Relaxed structures from a DFT study of the gas-phase oxidative addition NiCl2 + H2O → NiH(OH)Cl2

They can include metastable forms and fragments. Learned potentials proposed many of the starting structures.

A free molecule (2 Cl, 2 H, 1 Ni and 1 O atoms, singlet), relaxed in ωB97X-D3(BJ):
6
pbc="F F F"
Ni 0.15 0.244 0.088
Cl -0.956 2.066 -0.501
Cl -0.748 1.1 1.916
H -0.809 -0.735 -0.212
O 1.306 -0.903 -0.481
H 1.058 -1.774 -0.811

A free molecule (2 Cl, 2 H, 1 Ni and 1 O atoms, triplet), relaxed in ωB97X-D3(BJ):
6
pbc="F F F"
Ni -0.11 0.073 0.13
Cl -0.312 2.313 -0.532
Cl -1.332 1.128 1.545
H -0.2 -1.169 0.805
O 0.885 -0.703 -1.038
H 1.069 -1.642 -0.91

The reactants' complex (2 Cl, 2 H, 1 Ni and 1 O atoms, triplet), relaxed in ωB97X-D3(BJ):
6
pbc="F F F"
Ni 0.955 0.286 -0.363
Cl 0.893 2.291 0.341
Cl 1.198 -1.341 -1.71
O -0.65 -0.433 0.671
H -1.139 -1.085 0.148
H -1.258 0.282 0.913
